Relaxed point defects in Mg3GaN (Pm-3m)

Each is one defect in a periodic cell, named by the atoms that it adds and removes. Nearby atoms may have rearranged, and its site needn't be the most stable one. Unless it was free, the lattice is the bulk crystal's, which may come from another functional.

One interstitial H atom (Ga8HMg24N8), relaxed in r2SCAN with the lattice free:
41
Lattice="8.5008 0 0 0 8.5008 0 8.5008 8.5008 8.5741" pbc="T T T"
Ga 4.254 4.244 0.004
Ga 8.504 8.494 0.004
H 8.504 4.244 1.721
N 6.392 2.132 2.14
N 10.616 2.132 2.14
Mg 4.254 6.372 2.144
N 6.392 6.355 2.14
N 10.616 6.355 2.14
Mg 2.131 8.494 2.144
Mg 6.376 8.494 2.144
Mg 4.254 10.616 2.144
Mg 2.158 4.244 2.167
Mg 6.349 4.244 2.167
Mg 8.504 6.399 2.167
Mg 8.504 10.59 2.167
Mg 6.373 6.375 4.29
Mg 10.635 6.375 4.29
Ga 4.254 8.494 4.283
Ga 8.504 8.494 4.29
Mg 6.373 10.613 4.29
Mg 10.635 10.613 4.29
Ga 4.254 12.745 4.29
Ga 8.504 12.745 4.419
Mg 8.504 6.39 6.438
Mg 12.754 6.377 6.428
Mg 10.637 8.494 6.428
Mg 14.872 8.494 6.428
N 6.376 10.617 6.432
Mg 8.504 10.599 6.438
N 10.632 10.617 6.432
Mg 12.754 10.612 6.428
Mg 10.65 12.745 6.438
Mg 14.859 12.745 6.438
N 6.376 14.873 6.432
N 10.632 14.873 6.432
Ga 8.504 12.745 8.489
Mg 10.637 10.611 8.572
Mg 14.872 10.611 8.572
Mg 10.637 14.878 8.572
Mg 14.872 14.878 8.572
Ga 12.754 16.995 8.573
